Relaxed surfaces of Ca2NiCu2 (Immm)

Miller indices refer to the conventional cell with roughly a = 4.3 Å, b = 5.1 Å, c = 9.0 Å. A slab's termination, or an adsorbate's site, needn't be the most stable one. Unless it was free, the lattice is the bulk crystal's, which may come from another functional.

A (001) slab (4 Ca, 4 Cu and 2 Ni atoms), relaxed in RPBE:
10
Lattice="4.3958 0 0 0 5.138 0 0 0 23.0505" pbc="T T F"
Ca 0 0 7.618
Cu 2.198 1.316 9.207
Cu 2.198 3.822 9.207
Ni 0 2.569 9.405
Ca 0 0 11.029
Ca 2.198 2.569 12.021
Ni 2.198 0 13.646
Cu 0 1.253 13.843
Cu 0 3.885 13.843
Ca 2.198 2.569 15.433

A (001) slab with H added as an adsorbate (8 Ca, 8 Cu, 1 H and 4 Ni atoms), relaxed in RPBE with the first 12 atoms held:
21
Lattice="4.3958 5.138 0 -4.3958 5.138 0 0 0 23.0505" pbc="T T F"
Ca 0 0 6.368
Ca 0 5.138 6.368
Cu -2.198 3.822 7.957
Cu 2.198 3.822 7.957
Cu -2.198 6.454 7.957
Cu 2.198 6.454 7.957
Ni 0 2.569 8.155
Ni 0 7.707 8.155
Ca 0 0 9.779
Ca 0 5.138 9.779
Ca -2.198 2.569 10.771
Ca 2.198 2.569 10.771
Cu 0 1.21 12.448
Cu 0 3.928 12.448
Ni -2.198 5.138 12.362
Ni 2.198 5.138 12.362
Cu 0 6.421 12.668
Cu 0 8.993 12.668
Ca -1.912 2.569 14.291
Ca 1.912 2.569 14.291
H 0 2.569 15.506

A (001) slab with H added as an adsorbate (8 Ca, 8 Cu, 1 H and 4 Ni atoms), relaxed in RPBE with the first 12 atoms held:
21
Lattice="4.3958 5.138 0 -4.3958 5.138 0 0 0 23.0505" pbc="T T F"
Ca 0 0 6.368
Ca 0 5.138 6.368
Cu -2.198 3.822 7.957
Cu 2.198 3.822 7.957
Cu -2.198 6.454 7.957
Cu 2.198 6.454 7.957
Ni 0 2.569 8.155
Ni 0 7.707 8.155
Ca 0 0 9.779
Ca 0 5.138 9.779
Ca -2.198 2.569 10.771
Ca 2.198 2.569 10.771
Ni 2.198 5.138 12.359
Cu -0.037 1.261 12.588
Cu 0.037 3.877 12.588
Cu 0.037 6.399 12.588
Cu -0.037 9.015 12.588
Ni -2.198 5.138 12.697
Ca -2.198 2.693 14.207
Ca -2.198 7.583 14.207
H -2.198 5.138 14.305

A (001) slab with H added as an adsorbate (8 Ca, 8 Cu, 1 H and 4 Ni atoms), relaxed in RPBE with the first 12 atoms held:
21
Lattice="4.3958 5.138 0 -4.3958 5.138 0 0 0 23.0505" pbc="T T F"
Ca 0 0 6.368
Ca 0 5.138 6.368
Cu -2.198 3.822 7.957
Cu 2.198 3.822 7.957
Cu -2.198 6.454 7.957
Cu 2.198 6.454 7.957
Ni 0 2.569 8.155
Ni 0 7.707 8.155
Ca 0 0 9.779
Ca 0 5.138 9.779
Ca -2.198 2.569 10.771
Ca 2.198 2.569 10.771
Ni 2.134 5.138 12.354
Ni -2.227 5.138 12.539
Cu -0.054 1.26 12.626
Cu -0.038 3.882 12.581
Cu -0.038 6.394 12.581
Cu -0.054 9.016 12.626
H -3.421 5.138 13.629
Ca 2.144 2.553 14.179
Ca 2.144 7.723 14.179

A (001) slab with OH added as an adsorbate (8 Ca, 8 Cu, 1 H, 4 Ni and 1 O atoms), relaxed in RPBE with the first 12 atoms held:
22
Lattice="4.3958 5.138 0 -4.3958 5.138 0 0 0 23.0505" pbc="T T F"
Ca 0 0 6.368
Ca 0 5.138 6.368
Cu -2.198 3.822 7.957
Cu 2.198 3.822 7.957
Cu -2.198 6.454 7.957
Cu 2.198 6.454 7.957
Ni 0 2.569 8.155
Ni 0 7.707 8.155
Ca 0 0 9.779
Ca 0 5.138 9.779
Ca -2.198 2.569 10.771
Ca 2.198 2.569 10.771
Ni -2.198 5.138 12.35
Ni 2.198 5.138 12.35
Cu 0 1.221 12.43
Cu 0 3.917 12.431
Cu 0 6.412 12.677
Cu 0 9.002 12.677
Ca -1.872 2.567 14.327
Ca 1.872 2.567 14.327
O 0 2.561 15.651
H 0 2.519 16.62

A (001) slab (8 Ca, 8 Cu and 4 Ni atoms), relaxed in RPBE with the first 12 atoms held:
20
Lattice="4.3958 5.138 0 -4.3958 5.138 0 0 0 23.0505" pbc="T T F"
Ca 0 0 6.368
Ca 0 5.138 6.368
Cu -2.198 3.822 7.957
Cu 2.198 3.822 7.957
Cu -2.198 6.454 7.957
Cu 2.198 6.454 7.957
Ni 0 2.569 8.155
Ni 0 7.707 8.155
Ca 0 0 9.779
Ca 0 5.138 9.779
Ca -2.198 2.569 10.771
Ca 2.198 2.569 10.771
Ni -2.198 5.138 12.369
Ni 2.198 5.138 12.369
Cu 0 1.247 12.579
Cu 0 3.89 12.58
Cu 0 6.384 12.606
Cu 0 9.029 12.606
Ca -2.181 2.567 14.173
Ca 2.181 2.567 14.173

A (001) slab with Ca2 beyond the crystal's formula (14 Ca, 12 Cu and 6 Ni atoms), relaxed in r2SCAN:
32
Lattice="4.2929 0 0 0 9.9483 0 0 0 29.5353" pbc="T T F"
Ca 0 0 7.659
Ca 2.146 2.922 8.641
Ca 2.146 7.027 8.641
Ni 2.146 0 9.844
Cu 0 1.259 10.167
Cu 0 8.689 10.167
Cu 0 3.774 10.391
Cu 0 6.174 10.391
Ni 2.146 4.974 10.633
Ca 2.146 2.424 11.988
Ca 2.146 7.524 11.988
Ca 0 0 13.068
Ca 0 4.974 13.084
Cu 2.146 1.252 14.768
Ni 0 2.451 14.768
Cu 2.146 3.684 14.768
Cu 2.146 6.264 14.768
Ni 0 7.497 14.768
Cu 2.146 8.696 14.768
Ca 0 0 16.467
Ca 0 4.974 16.451
Ca 2.146 2.424 17.547
Ca 2.146 7.524 17.547
Ni 2.146 4.974 18.902
Cu 0 3.774 19.144
Cu 0 6.174 19.144
Cu 0 1.259 19.368
Cu 0 8.689 19.368
Ni 2.146 0 19.691
Ca 2.146 2.922 20.895
Ca 2.146 7.027 20.895
Ca 0 0 21.876

A (001) slab with Ca2 beyond the crystal's formula (8 Ca, 6 Cu and 3 Ni atoms), relaxed in r2SCAN:
17
Lattice="4.2929 0 0 0 4.9741 0 0 0 29.5353" pbc="T T F"
Ca 0 0 7.51
Ca 2.146 2.487 8.732
Ni 2.146 0 10.108
Cu 0 1.214 10.274
Cu 0 3.76 10.274
Ca 2.146 2.487 12.015
Ca 0 0 13.075
Cu 2.146 1.268 14.768
Ni 0 2.487 14.768
Cu 2.146 3.706 14.768
Ca 0 0 16.461
Ca 2.146 2.487 17.52
Cu 0 1.214 19.261
Cu 0 3.76 19.261
Ni 2.146 0 19.428
Ca 2.146 2.487 20.804
Ca 0 0 22.025

A (001) slab with Ca6Ni beyond the crystal's formula (16 Ca, 10 Cu and 6 Ni atoms), relaxed in r2SCAN:
32
Lattice="4.2929 0 0 0 9.9483 0 0 0 34.0118" pbc="T T F"
Ca 2.146 8.464 8.337
Ca 0 1.587 9.224
Cu 0 8.951 10.265
Ni 2.146 0.083 10.529
Ca 2.146 7.464 11.853
Ca 2.146 2.509 12.1
Ca 0 9.942 12.997
Ca 0 5.007 13.241
Ni 0 2.487 14.648
Cu 2.146 6.264 14.75
Ni 0 7.477 14.711
Cu 2.146 8.684 14.709
Cu 2.146 1.271 14.766
Cu 2.146 3.704 14.809
Ca 0 0.019 16.404
Ca 0 4.959 16.532
Ca 2.146 7.476 17.479
Ca 2.146 2.468 17.608
Cu 0 1.216 19.246
Cu 0 8.731 19.202
Cu 0 3.751 19.303
Ni 2.146 4.959 19.301
Cu 0 6.171 19.262
Ni 2.146 0 19.364
Ca 2.146 7.429 20.771
Ca 2.146 2.493 21.015
Ca 0 9.926 21.911
Ca 0 4.971 22.159
Ni 0 2.404 23.483
Cu 2.146 3.485 23.747
Ca 2.146 0.9 24.787
Ca 0 3.971 25.675

A (001) slab (6 Ca, 6 Cu and 3 Ni atoms), relaxed in r2SCAN:
15
Lattice="4.2929 0 0 0 4.9741 0 0 0 27.3639" pbc="T T F"
Ca 0 0 7.577
Cu 2.146 1.277 9.176
Cu 2.146 3.697 9.176
Ni 0 2.487 9.355
Ca 0 0 10.919
Ca 2.146 2.487 11.962
Ni 2.146 0 13.682
Cu 0 1.218 13.682
Cu 0 3.756 13.682
Ca 2.146 2.487 15.402
Ca 0 0 16.445
Ni 0 2.487 18.009
Cu 2.146 1.277 18.188
Cu 2.146 3.697 18.188
Ca 0 0 19.787
